Relaxed structures from a DFT study of one Zr atom on free-standing monolayer 1H-MoS2 with a vacancy of one Mo and all its six S neighbours

They can include metastable forms and reference structures, such as a clean host or a free molecule. Learned potentials proposed many of the starting structures, and made any amorphous part.

A slab (Mo26S48Zr), relaxed in r2SCAN+rVV10:
75
Lattice="14.2758 8.2421 0 -14.2758 8.2421 0 0 0 17" pbc="T T F"
S -4.737 4.519 6.846
S -1.543 4.477 6.833
S 1.535 4.495 6.822
S -9.616 7.325 6.823
S 9.641 7.315 6.84
S 1.545 10.123 6.846
S -3.121 12.936 6.841
S 3.105 12.91 6.834
S 2.929 1.692 6.868
S 4.736 4.526 6.854
S 7.932 4.58 6.875
S -6.359 7.321 6.862
S -3.164 7.313 6.864
S -0.005 7.332 6.854
S 3.16 7.318 6.862
S 6.368 7.317 6.87
S 11.352 9.908 6.911
S -7.989 10.081 6.854
S -4.755 10.099 6.87
S -1.562 10.123 6.851
S 4.75 10.089 6.864
S 7.986 10.071 6.851
S 6.346 12.815 6.854
S -0.02 13.12 6.913
Mo 1.311 2.634 8.34
Mo -11.34 8.061 8.34
Mo -1.298 2.627 8.362
Mo 4.656 2.689 8.369
Mo -3.159 5.435 8.39
Mo 3.151 5.442 8.389
Mo -6.336 5.471 8.41
Mo -0.005 5.462 8.391
Mo 6.332 5.471 8.422
Mo 9.542 5.51 8.42
Mo 11.355 8.029 8.392
Mo -4.761 8.243 8.412
Mo 4.758 8.241 8.412
Mo -7.988 8.251 8.389
Mo -1.578 8.256 8.413
Mo 1.57 8.262 8.41
Mo 7.994 8.254 8.401
Mo 9.599 10.933 8.369
Mo -6.372 10.991 8.423
Mo -3.131 11.039 8.402
Mo 3.126 11.032 8.391
Mo 6.361 10.991 8.413
Mo -0.008 11.088 8.369
Mo 4.726 13.75 8.392
Mo 1.625 14.049 8.364
Mo -1.645 14.063 8.393
Zr 14.271 8.241 9.358
S -1.539 4.426 9.914
S 1.535 4.426 9.906
S -4.715 4.503 9.937
S 4.701 4.502 9.939
S -6.378 7.329 9.948
S -3.165 7.292 9.949
S 3.157 7.297 9.948
S -9.676 7.36 9.906
S 9.673 7.367 9.938
S -8.027 10.063 9.94
S -1.548 10.144 9.937
S 4.733 10.098 9.949
S 8.011 10.073 9.937
S 1.542 10.151 9.937
S -3.06 12.937 9.938
S 3.063 12.939 9.915
S 7.935 4.582 9.976
S -0.003 7.308 9.955
S 6.375 7.333 9.955
S -4.739 10.097 9.955
S 6.327 12.828 9.955
S 2.282 1.318 10.107
S -2.186 1.283 10.175
S 0.018 13.956 10.178

A slab (Mo26S48Zr), relaxed in r2SCAN+rVV10:
75
Lattice="14.2758 8.2421 0 -14.2758 8.2421 0 0 0 17" pbc="T T F"
S -1.529 4.489 6.844
S 1.525 4.493 6.841
S -9.633 7.338 6.834
S 9.636 7.338 6.84
S 7.997 10.086 6.85
S -3.132 12.915 6.823
S 3.128 12.911 6.82
S -0.004 13.097 6.825
S -2.915 1.682 6.909
S 2.916 1.687 6.903
S -4.728 4.535 6.852
S 4.725 4.535 6.855
S -7.922 4.583 6.859
S 7.921 4.584 6.863
S -6.365 7.33 6.869
S -3.156 7.33 6.876
S -0.002 7.348 6.873
S 3.153 7.33 6.875
S 6.364 7.329 6.87
S -8 10.089 6.853
S -4.765 10.096 6.867
S 4.763 10.094 6.864
S -1.55 10.152 6.879
S 1.546 10.151 6.878
Mo -1.628 13.999 8.341
Mo 1.624 13.995 8.336
Mo -1.297 2.63 8.375
Mo 1.297 2.632 8.37
Mo -4.665 2.706 8.374
Mo 4.659 2.705 8.376
Mo -3.153 5.447 8.402
Mo 3.149 5.448 8.402
Mo -9.543 5.521 8.394
Mo -6.334 5.481 8.416
Mo -0.002 5.475 8.413
Mo 6.331 5.481 8.419
Mo 9.54 5.522 8.399
Mo -11.353 8.048 8.374
Mo 11.358 8.046 8.382
Mo -7.998 8.262 8.395
Mo -4.764 8.252 8.418
Mo -1.572 8.282 8.426
Mo 1.569 8.282 8.425
Mo 4.762 8.252 8.417
Mo 7.997 8.263 8.397
Mo -6.377 10.997 8.419
Mo -3.156 11.045 8.401
Mo 3.153 11.044 8.398
Mo 6.374 10.997 8.416
Mo -0.002 11.159 8.412
Zr -0.001 0.051 9.294
S -1.541 4.433 9.927
S 1.537 4.433 9.926
S -4.711 4.515 9.943
S 4.706 4.515 9.945
S -9.679 7.364 9.923
S 9.677 7.367 9.928
S -8.028 10.076 9.942
S 8.024 10.078 9.941
S -3.087 12.943 9.917
S 3.086 12.942 9.912
S -7.943 4.594 9.959
S 7.939 4.593 9.964
S -6.383 7.338 9.953
S -3.163 7.31 9.958
S -0.001 7.332 9.975
S 3.16 7.311 9.958
S 6.38 7.34 9.954
S -4.754 10.105 9.96
S 4.751 10.106 9.957
S -1.561 10.173 9.957
S 1.559 10.173 9.956
S 0 13.352 9.974
S -2.179 1.266 10.18
S 2.201 1.276 10.165

A slab (Mo26S48Zr), relaxed in r2SCAN+rVV10:
75
Lattice="14.2758 8.2421 0 -14.2758 8.2421 0 0 0 17" pbc="T T F"
S -2.915 1.683 6.943
S 2.913 1.682 6.944
S -1.529 4.472 6.947
S 1.527 4.472 6.948
S -9.64 7.33 6.948
S 9.638 7.33 6.947
S -3.109 12.925 6.949
S 3.107 12.925 6.949
S -0.001 13.122 6.944
S -4.709 4.522 6.954
S 4.707 4.522 6.954
S -7.925 4.575 6.952
S 7.923 4.575 6.952
S -6.362 7.317 6.955
S -3.157 7.317 6.955
S -0.001 7.334 6.952
S 3.155 7.317 6.955
S 6.36 7.317 6.955
S -8.006 10.059 6.954
S -4.759 10.093 6.955
S -1.563 10.146 6.955
S 1.561 10.146 6.955
S 4.757 10.093 6.955
S 8.004 10.059 6.954
Zr -0.001 0 8.502
Mo -4.648 2.683 8.5
Mo -1.38 2.662 8.499
Mo 1.378 2.661 8.5
Mo 4.646 2.683 8.5
Mo -9.547 5.512 8.5
Mo -6.323 5.47 8.5
Mo -3.14 5.454 8.5
Mo -0.001 5.461 8.5
Mo 3.138 5.454 8.501
Mo 6.321 5.47 8.501
Mo 9.545 5.512 8.5
Mo -11.282 8.106 8.499
Mo 11.281 8.106 8.498
Mo -7.984 8.234 8.5
Mo -4.76 8.242 8.501
Mo 4.758 8.242 8.501
Mo 7.983 8.234 8.5
Mo -1.576 8.274 8.501
Mo 1.574 8.274 8.501
Mo -6.379 10.983 8.5
Mo -3.155 11.039 8.501
Mo 3.153 11.039 8.501
Mo 6.377 10.983 8.5
Mo -0.001 11.118 8.501
Mo -1.616 13.959 8.502
Mo 1.615 13.96 8.502
S -4.709 4.522 10.046
S 4.707 4.522 10.047
S -7.925 4.575 10.048
S 7.923 4.575 10.048
S -6.363 7.317 10.046
S -3.157 7.316 10.046
S -0.001 7.334 10.049
S 3.155 7.316 10.046
S 6.361 7.317 10.046
S -8.007 10.059 10.046
S -4.759 10.093 10.046
S -1.563 10.146 10.047
S 1.561 10.146 10.047
S 4.758 10.093 10.046
S 8.005 10.058 10.046
S -2.913 1.681 10.056
S 2.911 1.681 10.056
S -1.529 4.471 10.052
S 1.527 4.471 10.052
S -9.641 7.33 10.052
S 9.639 7.331 10.052
S -3.11 12.925 10.053
S 3.108 12.925 10.053
S -0.001 13.12 10.057
